Relaxed structures: Fm-3m HoN(100) on Fm-3m Cs2PtCl6(110)

6 cells of HoN(100) on 1 of Cs2PtCl6(110), with [011] along [1-10]; the film is strained by +4.8% and −1.2% in the plane and −0.6% along its normal. The learned potential PET-MAD placed the film on the substrate, for up to three pairs of terminations. DFT then relaxed up to 6 Å on each side of the interface, with the rest of the substrate held and the rest of the film rigid, and the same atoms of each slab alone.

The interface (36 Cl, 12 Cs, 60 Ho, 60 N and 6 Pt atoms), relaxed in r2SCAN+rVV10:
174
Lattice="7.1792 0 0 0 10.153 0 0 0 60.48" pbc="T T F"
Cl 1.934 5.071 7.567
Cl 5.24 5.074 7.561
Cs 0.004 2.634 9.225
Cl 3.589 2.735 9.205
Pt 3.588 5.075 9.206
Cl 3.586 7.416 9.202
Cs 0 7.516 9.229
Cl 1.934 5.073 10.876
Cl 5.246 5.074 10.873
Cl 1.645 -0.001 11.121
Cl 5.535 10.151 11.122
Pt 0.001 0.001 12.789
Cl 0 2.339 12.789
Cs 3.59 2.548 12.801
Cs 3.593 7.604 12.798
Cl 0 7.816 12.792
Cl 1.654 0 14.446
Cl 5.526 0 14.446
Cl 1.936 5.077 14.728
Cl 5.243 5.077 14.728
Cs 0 2.538 16.382
Cl 3.59 2.738 16.382
Pt 3.59 5.077 16.382
Cl 3.59 7.415 16.382
Cs 0 7.615 16.382
Cl 1.936 5.077 18.036
Cl 5.243 5.077 18.036
Cl 1.654 0 18.318
Cl 5.526 0 18.318
Pt 0 0 19.972
Cl 0 2.339 19.972
Cs 3.59 2.538 19.972
Cs 3.59 7.615 19.972
Cl 0 7.814 19.972
Cl 1.654 0 21.625
Cl 5.526 0 21.625
Cl 1.936 5.077 21.907
Cl 5.243 5.077 21.907
Cl 3.59 2.721 23.549
Cs 0.001 2.508 23.57
Pt 3.59 5.075 23.559
Cl 3.59 7.429 23.551
Cs 0.001 7.641 23.569
Cl 1.927 5.074 25.225
Cl 5.253 5.074 25.224
Cl 1.681 10.148 25.51
Cl 5.504 10.148 25.511
Cs 3.592 2.502 27.002
Cs 3.592 7.641 27.001
Pt 0.003 10.147 27.217
Cl 0.003 2.337 27.281
Cl 0.003 7.805 27.279
Cl 1.835 10.145 28.807
Cl 5.35 10.145 28.808
Ho 1.773 1.666 31.202
Ho 5.43 1.665 31.202
N 3.595 3.372 31.242
Ho 1.803 5.064 31.238
Ho 5.399 5.064 31.238
N 3.595 6.754 31.242
Ho 1.772 8.463 31.202
Ho 5.43 8.464 31.202
N 0.006 3.363 31.283
N 0.006 6.763 31.283
N 3.596 10.14 31.327
N 0.006 10.139 31.391
N 1.804 5.064 33.544
N 5.394 5.064 33.544
N 1.813 1.685 33.568
N 5.385 1.685 33.568
Ho 0.01 3.365 33.574
Ho 3.6 3.358 33.558
Ho 0.01 6.764 33.574
Ho 3.6 6.771 33.558
N 1.813 8.443 33.568
N 5.385 8.443 33.568
Ho 0.011 10.141 33.598
Ho 3.6 10.14 33.58
Ho 1.804 1.68 35.976
Ho 5.394 1.68 35.976
N 0.01 3.372 35.976
N 3.599 3.372 35.976
Ho 1.804 5.064 35.976
Ho 5.394 5.064 35.976
N 0.01 6.756 35.976
N 3.599 6.756 35.976
Ho 1.804 8.448 35.976
Ho 5.394 8.448 35.976
N 0.01 10.14 35.976
N 3.599 10.14 35.976
N 1.804 1.68 38.383
N 5.394 1.68 38.383
Ho 0.01 3.372 38.383
Ho 3.599 3.372 38.383
N 1.804 5.064 38.383
N 5.394 5.064 38.383
Ho 0.01 6.756 38.383
Ho 3.599 6.756 38.383
N 1.804 8.448 38.383
N 5.394 8.448 38.383
Ho 0.01 10.14 38.383
Ho 3.599 10.14 38.383
Ho 1.804 1.68 40.791
Ho 5.394 1.68 40.791
N 0.01 3.372 40.791
N 3.599 3.372 40.791
Ho 1.804 5.064 40.791
Ho 5.394 5.064 40.791
N 0.01 6.756 40.791
N 3.599 6.756 40.791
Ho 1.804 8.448 40.791
Ho 5.394 8.448 40.791
N 0.01 10.14 40.791
N 3.599 10.14 40.791
N 1.804 1.68 43.199
N 5.394 1.68 43.199
Ho 0.01 3.372 43.199
Ho 3.599 3.372 43.199
N 1.804 5.064 43.199
N 5.394 5.064 43.199
Ho 0.01 6.756 43.199
Ho 3.599 6.756 43.199
N 1.804 8.448 43.199
N 5.394 8.448 43.199
Ho 0.01 10.14 43.199
Ho 3.599 10.14 43.199
Ho 1.804 1.68 45.606
Ho 5.394 1.68 45.606
N 0.01 3.372 45.606
N 3.599 3.372 45.606
Ho 1.804 5.064 45.606
Ho 5.394 5.064 45.606
N 0.01 6.756 45.606
N 3.599 6.756 45.606
Ho 1.804 8.448 45.606
Ho 5.394 8.448 45.606
N 0.01 10.14 45.606
N 3.599 10.14 45.606
N 1.804 1.68 48.014
N 5.394 1.68 48.014
Ho 0.01 3.372 48.014
Ho 3.599 3.372 48.014
N 1.804 5.064 48.014
N 5.394 5.064 48.014
Ho 0.01 6.756 48.014
Ho 3.599 6.756 48.014
N 1.804 8.448 48.014
N 5.394 8.448 48.014
Ho 0.01 10.14 48.014
Ho 3.599 10.14 48.014
Ho 1.808 1.68 50.46
Ho 5.397 1.68 50.46
N 0.004 3.371 50.479
N 3.594 3.371 50.479
Ho 1.808 5.065 50.46
Ho 5.397 5.065 50.46
N 0.004 6.755 50.479
N 3.594 6.755 50.479
Ho 1.808 8.449 50.46
Ho 5.397 8.449 50.46
N 0.004 10.139 50.479
N 3.594 10.139 50.479
N 1.799 1.677 52.79
N 5.389 1.677 52.79
Ho 0.009 3.37 52.824
Ho 3.599 3.37 52.824
N 1.799 5.061 52.79
N 5.389 5.061 52.79
Ho 0.009 6.755 52.824
Ho 3.599 6.755 52.824
N 1.799 8.445 52.79
N 5.389 8.445 52.79
Ho 0.009 10.139 52.824
Ho 3.599 10.139 52.824

The strained slab of Fm-3m HoN(100) alone (60 Ho and 60 N atoms), relaxed in r2SCAN+rVV10:
120
Lattice="7.1792 0 0 0 10.153 0 0 0 35.84" pbc="T T F"
Ho 1.809 1.678 7.173
Ho 5.398 1.678 7.173
N 0.011 3.371 7.207
N 3.6 3.371 7.207
Ho 1.809 5.063 7.172
Ho 5.399 5.063 7.173
N 0.011 6.755 7.207
N 3.6 6.756 7.207
Ho 1.809 8.447 7.173
Ho 5.399 8.447 7.172
N 0.011 10.14 7.207
N 3.6 10.14 7.207
N 1.807 1.679 9.481
N 5.397 1.679 9.481
Ho 0.014 3.371 9.501
Ho 3.604 3.371 9.501
N 1.807 5.063 9.481
N 5.397 5.063 9.481
Ho 0.014 6.755 9.501
Ho 3.604 6.755 9.501
N 1.807 8.447 9.481
N 5.397 8.447 9.481
Ho 0.014 10.139 9.501
Ho 3.604 10.139 9.502
Ho 1.808 1.679 11.903
Ho 5.398 1.679 11.903
N 0.013 3.371 11.903
N 3.603 3.371 11.903
Ho 1.808 5.063 11.903
Ho 5.398 5.063 11.903
N 0.013 6.755 11.903
N 3.603 6.755 11.903
Ho 1.808 8.447 11.903
Ho 5.398 8.447 11.903
N 0.013 10.139 11.903
N 3.603 10.139 11.903
N 1.808 1.679 14.31
N 5.398 1.679 14.31
Ho 0.013 3.371 14.31
Ho 3.603 3.371 14.31
N 1.808 5.063 14.31
N 5.398 5.063 14.31
Ho 0.013 6.755 14.31
Ho 3.603 6.755 14.31
N 1.808 8.447 14.31
N 5.398 8.447 14.31
Ho 0.013 10.139 14.31
Ho 3.603 10.139 14.31
Ho 1.808 1.679 16.718
Ho 5.398 1.679 16.718
N 0.013 3.371 16.718
N 3.603 3.371 16.718
Ho 1.808 5.063 16.718
Ho 5.398 5.063 16.718
N 0.013 6.755 16.718
N 3.603 6.755 16.718
Ho 1.808 8.447 16.718
Ho 5.398 8.447 16.718
N 0.013 10.139 16.718
N 3.603 10.139 16.718
N 1.808 1.679 19.126
N 5.398 1.679 19.126
Ho 0.013 3.371 19.126
Ho 3.603 3.371 19.126
N 1.808 5.063 19.126
N 5.398 5.063 19.126
Ho 0.013 6.755 19.126
Ho 3.603 6.755 19.126
N 1.808 8.447 19.126
N 5.398 8.447 19.126
Ho 0.013 10.139 19.126
Ho 3.603 10.139 19.126
Ho 1.808 1.679 21.533
Ho 5.398 1.679 21.533
N 0.013 3.371 21.533
N 3.603 3.371 21.533
Ho 1.808 5.063 21.533
Ho 5.398 5.063 21.533
N 0.013 6.755 21.533
N 3.603 6.755 21.533
Ho 1.808 8.447 21.533
Ho 5.398 8.447 21.533
N 0.013 10.139 21.533
N 3.603 10.139 21.533
N 1.808 1.679 23.941
N 5.398 1.679 23.941
Ho 0.013 3.371 23.941
Ho 3.603 3.371 23.941
N 1.808 5.063 23.941
N 5.398 5.063 23.941
Ho 0.013 6.755 23.941
Ho 3.603 6.755 23.941
N 1.808 8.447 23.941
N 5.398 8.447 23.941
Ho 0.013 10.139 23.941
Ho 3.603 10.139 23.941
Ho 1.811 1.679 26.387
Ho 5.401 1.679 26.387
N 0.007 3.37 26.406
N 3.597 3.37 26.406
Ho 1.811 5.064 26.387
Ho 5.401 5.064 26.387
N 0.007 6.754 26.406
N 3.597 6.754 26.406
Ho 1.811 8.448 26.387
Ho 5.401 8.448 26.387
N 0.007 10.139 26.406
N 3.597 10.139 26.406
N 1.803 1.676 28.717
N 5.392 1.676 28.717
N 1.803 5.06 28.717
N 5.392 5.06 28.717
N 1.803 8.444 28.717
N 5.392 8.444 28.717
Ho 0.013 3.369 28.751
Ho 3.603 3.369 28.751
Ho 0.013 6.754 28.751
Ho 3.603 6.754 28.751
Ho 0.013 10.138 28.751
Ho 3.603 10.138 28.751
